Relaxed surfaces of AgZn2InS4 (I-42m)

Miller indices refer to the conventional cell with roughly a = 5.6 Å, c = 11.2 Å. A slab's termination, or an adsorbate's site, needn't be the most stable one. Unless it was free, the lattice is the bulk crystal's, which may come from another functional.

A (101) slab with O added as an adsorbate (4 Ag, 4 In, 1 O, 16 S and 8 Zn atoms), relaxed in r2SCAN with the first 21 atoms held:
33
Lattice="5.5869 0 0 0 12.5497 0 0 0 24.4055" pbc="T T F"
S 1.512 10.421 6.444
S 4.056 4.437 6.482
Ag 5.58 12.176 6.723
Zn 3 2.966 7.691
Zn 0.364 8.89 7.711
S 1.521 6.96 7.793
S 4.016 0.852 7.966
In 5.489 5.157 8.265
In 2.731 11.301 8.41
S 1.197 3.104 9.033
S 4.125 9.319 9.004
Zn 2.776 7.438 9.697
Zn 5.549 1.256 9.751
S 4.268 5.794 10.365
S 1.358 12.031 10.353
Ag 2.743 3.864 10.88
Ag 5.536 9.986 11.026
S 1.474 8.056 11.54
S 4.151 1.819 11.553
Zn 2.756 0.044 12.154
Zn 5.57 6.412 12.209
S 1.237 4.503 12.843
S 4.029 10.762 12.885
In 5.49 2.483 13.515
In 2.715 8.689 13.647
S 1.3 0.477 13.974
S 4.52 7.067 14.16
Zn 0.246 10.898 14.227
O 1.759 4.916 14.309
Zn 3.622 5.108 14.695
Ag 2.832 1.794 15.193
S 1.364 9.491 15.457
S 4.575 3.306 15.663

A (101) slab with O added as an adsorbate (4 Ag, 4 In, 1 O, 16 S and 8 Zn atoms), relaxed in r2SCAN with the first 21 atoms held:
33
Lattice="5.5869 0 0 0 12.5497 0 0 0 24.4055" pbc="T T F"
S 1.512 10.421 6.444
S 4.056 4.437 6.482
Ag 5.58 12.176 6.723
Zn 3 2.966 7.691
Zn 0.364 8.89 7.711
S 1.521 6.96 7.793
S 4.016 0.852 7.966
In 5.489 5.157 8.265
In 2.731 11.301 8.41
S 1.197 3.104 9.033
S 4.125 9.319 9.004
Zn 2.776 7.438 9.697
Zn 5.549 1.256 9.751
S 4.268 5.794 10.365
S 1.358 12.031 10.353
Ag 2.743 3.864 10.88
Ag 5.536 9.986 11.026
S 1.474 8.056 11.54
S 4.151 1.819 11.553
Zn 2.756 0.044 12.154
Zn 5.57 6.412 12.209
S 1.3 4.544 12.906
S 4.058 10.746 12.881
In 5.485 2.58 13.508
In 2.722 8.728 13.62
S 1.279 0.591 13.874
S 4.262 6.828 14.129
Zn 0.228 11.143 14.222
Zn 3.118 4.835 14.258
S 4.099 3.144 15.433
Ag 3.178 0.841 15.52
S 1.751 10.082 15.595
O 2.89 11.114 15.89

A (101) slab with O added as an adsorbate (4 Ag, 4 In, 1 O, 16 S and 8 Zn atoms), relaxed in r2SCAN with the first 21 atoms held:
33
Lattice="5.5869 0 0 0 12.5497 0 0 0 24.4055" pbc="T T F"
S 1.512 10.421 6.444
S 4.056 4.437 6.482
Ag 5.58 12.176 6.723
Zn 3 2.966 7.691
Zn 0.364 8.89 7.711
S 1.521 6.96 7.793
S 4.016 0.852 7.966
In 5.489 5.157 8.265
In 2.731 11.301 8.41
S 1.197 3.104 9.033
S 4.125 9.319 9.004
Zn 2.776 7.438 9.697
Zn 5.549 1.256 9.751
S 4.268 5.794 10.365
S 1.358 12.031 10.353
Ag 2.743 3.864 10.88
Ag 5.536 9.986 11.026
S 1.474 8.056 11.54
S 4.151 1.819 11.553
Zn 2.756 0.044 12.154
Zn 5.57 6.412 12.209
S 1.337 4.555 12.874
S 3.993 10.738 12.863
In 0.046 2.511 13.414
In 2.709 8.689 13.636
S 1.274 0.401 13.939
S 4.304 6.864 14.113
Zn 0.215 10.857 14.197
Zn 2.972 5.06 14.397
O 5.195 3.135 15.339
Ag 2.377 1.835 15.45
S 1.25 9.372 15.412
S 3.768 3.626 16.01

A (101) slab with O added as an adsorbate (4 Ag, 4 In, 1 O, 16 S and 8 Zn atoms), relaxed in r2SCAN with the first 21 atoms held:
33
Lattice="5.5869 0 0 0 12.5497 0 0 0 24.4055" pbc="T T F"
S 1.512 10.421 6.444
S 4.056 4.437 6.482
Ag 5.58 12.176 6.723
Zn 3 2.966 7.691
Zn 0.364 8.89 7.711
S 1.521 6.96 7.793
S 4.016 0.852 7.966
In 5.489 5.157 8.265
In 2.731 11.301 8.41
S 1.197 3.104 9.033
S 4.125 9.319 9.004
Zn 2.776 7.438 9.697
Zn 5.549 1.256 9.751
S 4.268 5.794 10.365
S 1.358 12.031 10.353
Ag 2.743 3.864 10.88
Ag 5.536 9.986 11.026
S 1.474 8.056 11.54
S 4.151 1.819 11.553
Zn 2.756 0.044 12.154
Zn 5.57 6.412 12.209
S 4.007 10.764 12.868
S 1.297 4.521 12.997
O 4.31 7.309 13.449
In 5.467 2.527 13.551
In 2.732 8.721 13.58
S 1.168 0.385 13.882
Zn 0.236 10.816 14.205
Zn 2.992 4.751 14.555
S 4.212 6.561 15.001
Ag 2.765 1.4 15.234
S 1.262 9.284 15.377
S 4.27 3.116 15.627

A (101) slab with S added as an adsorbate (4 Ag, 4 In, 17 S and 8 Zn atoms), relaxed in r2SCAN with the first 21 atoms held:
33
Lattice="5.5869 0 0 0 12.5497 0 0 0 24.4055" pbc="T T F"
S 1.512 10.421 6.444
S 4.056 4.437 6.482
Ag 5.58 12.176 6.723
Zn 3 2.966 7.691
Zn 0.364 8.89 7.711
S 1.521 6.96 7.793
S 4.016 0.852 7.966
In 5.489 5.157 8.265
In 2.731 11.301 8.41
S 1.197 3.104 9.033
S 4.125 9.319 9.004
Zn 2.776 7.438 9.697
Zn 5.549 1.256 9.751
S 4.268 5.794 10.365
S 1.358 12.031 10.353
Ag 2.743 3.864 10.88
Ag 5.536 9.986 11.026
S 1.474 8.056 11.54
S 4.151 1.819 11.553
Zn 2.756 0.044 12.154
Zn 5.57 6.412 12.209
S 4.119 10.787 12.81
S 1.29 4.548 12.885
In 5.51 2.558 13.519
In 2.823 8.795 13.503
S 1.236 0.537 13.957
S 4.272 6.879 14.118
Zn 3.112 4.892 14.203
Zn 5.409 11.338 14.675
S 4.103 3.239 15.399
Ag 3.241 0.93 15.515
S 1.842 10.001 15.536
S 3.506 11.134 16.245

A (101) slab with S added as an adsorbate (4 Ag, 4 In, 17 S and 8 Zn atoms), relaxed in r2SCAN with the first 21 atoms held:
33
Lattice="5.5869 0 0 0 12.5497 0 0 0 24.4055" pbc="T T F"
S 1.512 10.421 6.444
S 4.056 4.437 6.482
Ag 5.58 12.176 6.723
Zn 3 2.966 7.691
Zn 0.364 8.89 7.711
S 1.521 6.96 7.793
S 4.016 0.852 7.966
In 5.489 5.157 8.265
In 2.731 11.301 8.41
S 1.197 3.104 9.033
S 4.125 9.319 9.004
Zn 2.776 7.438 9.697
Zn 5.549 1.256 9.751
S 4.268 5.794 10.365
S 1.358 12.031 10.353
Ag 2.743 3.864 10.88
Ag 5.536 9.986 11.026
S 1.474 8.056 11.54
S 4.151 1.819 11.553
Zn 2.756 0.044 12.154
Zn 5.57 6.412 12.209
S 3.969 10.752 12.799
S 1.353 4.528 12.91
In 5.538 2.553 13.493
In 2.708 8.685 13.646
S 1.209 0.43 13.955
S 4.354 6.876 14.101
Zn 3.191 4.946 14.202
Zn 5.336 11.255 14.529
Ag 2.779 1.637 15.218
S 4.306 3.393 15.466
S 2.052 9.498 15.869
S 0.014 9.826 16.156

A (101) slab with S added as an adsorbate (4 Ag, 4 In, 17 S and 8 Zn atoms), relaxed in r2SCAN with the first 21 atoms held:
33
Lattice="5.5869 0 0 0 12.5497 0 0 0 24.4055" pbc="T T F"
S 1.512 10.421 6.444
S 4.056 4.437 6.482
Ag 5.58 12.176 6.723
Zn 3 2.966 7.691
Zn 0.364 8.89 7.711
S 1.521 6.96 7.793
S 4.016 0.852 7.966
In 5.489 5.157 8.265
In 2.731 11.301 8.41
S 1.197 3.104 9.033
S 4.125 9.319 9.004
Zn 2.776 7.438 9.697
Zn 5.549 1.256 9.751
S 4.268 5.794 10.365
S 1.358 12.031 10.353
Ag 2.743 3.864 10.88
Ag 5.536 9.986 11.026
S 1.474 8.056 11.54
S 4.151 1.819 11.553
Zn 2.756 0.044 12.154
Zn 5.57 6.412 12.209
S 1.35 4.555 12.888
S 3.985 10.736 12.992
In 5.511 2.622 13.475
In 2.718 8.642 13.656
S 1.208 0.546 13.861
S 4.333 6.825 14.096
Zn 3.152 4.923 14.224
Zn 5.466 11.27 14.599
Ag 2.775 1.66 15.205
S 4.309 3.407 15.487
S 1.201 8.661 15.574
S 1.049 10.597 16.321

A (101) slab with S added as an adsorbate (4 Ag, 4 In, 17 S and 8 Zn atoms), relaxed in r2SCAN with the first 21 atoms held:
33
Lattice="5.5869 0 0 0 12.5497 0 0 0 24.4055" pbc="T T F"
S 1.512 10.421 6.444
S 4.056 4.437 6.482
Ag 5.58 12.176 6.723
Zn 3 2.966 7.691
Zn 0.364 8.89 7.711
S 1.521 6.96 7.793
S 4.016 0.852 7.966
In 5.489 5.157 8.265
In 2.731 11.301 8.41
S 1.197 3.104 9.033
S 4.125 9.319 9.004
Zn 2.776 7.438 9.697
Zn 5.549 1.256 9.751
S 4.268 5.794 10.365
S 1.358 12.031 10.353
Ag 2.743 3.864 10.88
Ag 5.536 9.986 11.026
S 1.474 8.056 11.54
S 4.151 1.819 11.553
Zn 2.756 0.044 12.154
Zn 5.57 6.412 12.209
S 1.301 4.512 12.902
S 4.033 10.785 12.879
In 0.032 2.434 13.407
In 2.723 8.733 13.641
S 1.452 0.556 14.087
S 4.319 6.885 14.129
Zn 3.127 5.005 14.163
Zn 0.299 11.063 14.176
S 4.069 3.167 15.28
S 1.217 9.455 15.353
Ag 1.78 2.437 15.993
S 5.487 3.768 16.686

A (101) slab with S added as an adsorbate (4 Ag, 4 In, 17 S and 8 Zn atoms), relaxed in r2SCAN with the first 21 atoms held:
33
Lattice="5.5869 0 0 0 12.5497 0 0 0 24.4055" pbc="T T F"
S 1.512 10.421 6.444
S 4.056 4.437 6.482
Ag 5.58 12.176 6.723
Zn 3 2.966 7.691
Zn 0.364 8.89 7.711
S 1.521 6.96 7.793
S 4.016 0.852 7.966
In 5.489 5.157 8.265
In 2.731 11.301 8.41
S 1.197 3.104 9.033
S 4.125 9.319 9.004
Zn 2.776 7.438 9.697
Zn 5.549 1.256 9.751
S 4.268 5.794 10.365
S 1.358 12.031 10.353
Ag 2.743 3.864 10.88
Ag 5.536 9.986 11.026
S 1.474 8.056 11.54
S 4.151 1.819 11.553
Zn 2.756 0.044 12.154
Zn 5.57 6.412 12.209
S 1.308 4.509 12.866
S 3.929 10.757 13.07
In 5.512 2.546 13.535
In 2.686 8.55 13.675
S 1.371 0.57 13.928
S 4.324 6.789 14.107
Zn 3.114 4.873 14.183
Zn 0.734 11.129 14.849
S 4.052 11.3 15.122
Ag 3.489 1.138 15.257
S 4.242 3.395 15.468
S 1.255 9.109 15.474

A (101) slab (4 Ag, 4 In, 16 S and 8 Zn atoms), relaxed in r2SCAN with the first 21 atoms held:
32
Lattice="5.5869 0 0 0 12.5497 0 0 0 24.4055" pbc="T T F"
S 1.512 10.421 6.444
S 4.056 4.437 6.482
Ag 5.58 12.176 6.723
Zn 3 2.966 7.691
Zn 0.364 8.89 7.711
S 1.521 6.96 7.793
S 4.016 0.852 7.966
In 5.489 5.157 8.265
In 2.731 11.301 8.41
S 1.197 3.104 9.033
S 4.125 9.319 9.004
Zn 2.776 7.438 9.697
Zn 5.549 1.256 9.751
S 4.268 5.794 10.365
S 1.358 12.031 10.353
Ag 2.743 3.864 10.88
Ag 5.536 9.986 11.026
S 1.474 8.056 11.54
S 4.151 1.819 11.553
Zn 2.756 0.044 12.154
Zn 5.57 6.412 12.209
S 1.333 4.528 12.904
S 3.994 10.748 12.875
In 5.522 2.547 13.498
In 2.696 8.693 13.641
S 1.228 0.45 13.943
S 4.315 6.889 14.112
Zn 3.159 4.957 14.196
Zn 0.208 10.884 14.219
Ag 2.791 1.679 15.189
S 1.266 9.415 15.425
S 4.309 3.433 15.466

A (101) slab (4 Ag, 4 In, 16 S and 8 Zn atoms), relaxed in HSE06+D4 with the first 21 atoms held:
32
Lattice="5.5869 0 0 0 12.5497 0 0 0 24.4055" pbc="T T F"
S 1.512 10.421 6.444
S 4.056 4.437 6.482
Ag 5.58 12.176 6.723
Zn 3 2.966 7.691
Zn 0.364 8.89 7.711
S 1.521 6.96 7.793
S 4.016 0.852 7.966
In 5.489 5.157 8.265
In 2.731 11.301 8.41
S 1.197 3.104 9.033
S 4.125 9.319 9.004
Zn 2.776 7.438 9.697
Zn 5.549 1.256 9.751
S 4.268 5.794 10.365
S 1.358 12.031 10.353
Ag 2.743 3.864 10.88
Ag 5.536 9.986 11.026
S 1.474 8.056 11.54
S 4.151 1.819 11.553
Zn 2.756 0.044 12.154
Zn 5.57 6.412 12.209
S 1.323 4.524 12.877
S 3.984 10.74 12.853
In 5.526 2.557 13.459
In 2.7 8.697 13.61
S 1.217 0.474 13.915
S 4.297 6.896 14.097
Zn 3.143 4.955 14.186
Zn 0.206 10.907 14.192
Ag 2.794 1.636 15.212
S 4.316 3.409 15.418
S 1.261 9.408 15.378

A (101) slab with O added as an adsorbate (4 Ag, 4 In, 1 O, 16 S and 8 Zn atoms), relaxed in HSE06+D4 with the first 21 atoms held:
33
Lattice="5.5869 0 0 0 12.5497 0 0 0 24.4055" pbc="T T F"
S 1.512 10.421 6.444
S 4.056 4.437 6.482
Ag 5.58 12.176 6.723
Zn 3 2.966 7.691
Zn 0.364 8.89 7.711
S 1.521 6.96 7.793
S 4.016 0.852 7.966
In 5.489 5.157 8.265
In 2.731 11.301 8.41
S 1.197 3.104 9.033
S 4.125 9.319 9.004
Zn 2.776 7.438 9.697
Zn 5.549 1.256 9.751
S 4.268 5.794 10.365
S 1.358 12.031 10.353
Ag 2.743 3.864 10.88
Ag 5.536 9.986 11.026
S 1.474 8.056 11.54
S 4.151 1.819 11.553
Zn 2.756 0.044 12.154
Zn 5.57 6.412 12.209
S 1.234 4.496 12.814
S 4.018 10.756 12.86
In 5.498 2.491 13.473
In 2.724 8.687 13.615
S 1.287 0.494 13.949
S 4.528 7.092 14.15
Zn 0.236 10.913 14.211
O 1.774 4.911 14.258
Zn 3.619 5.129 14.676
Ag 2.837 1.768 15.196
S 1.386 9.499 15.417
S 4.586 3.297 15.602
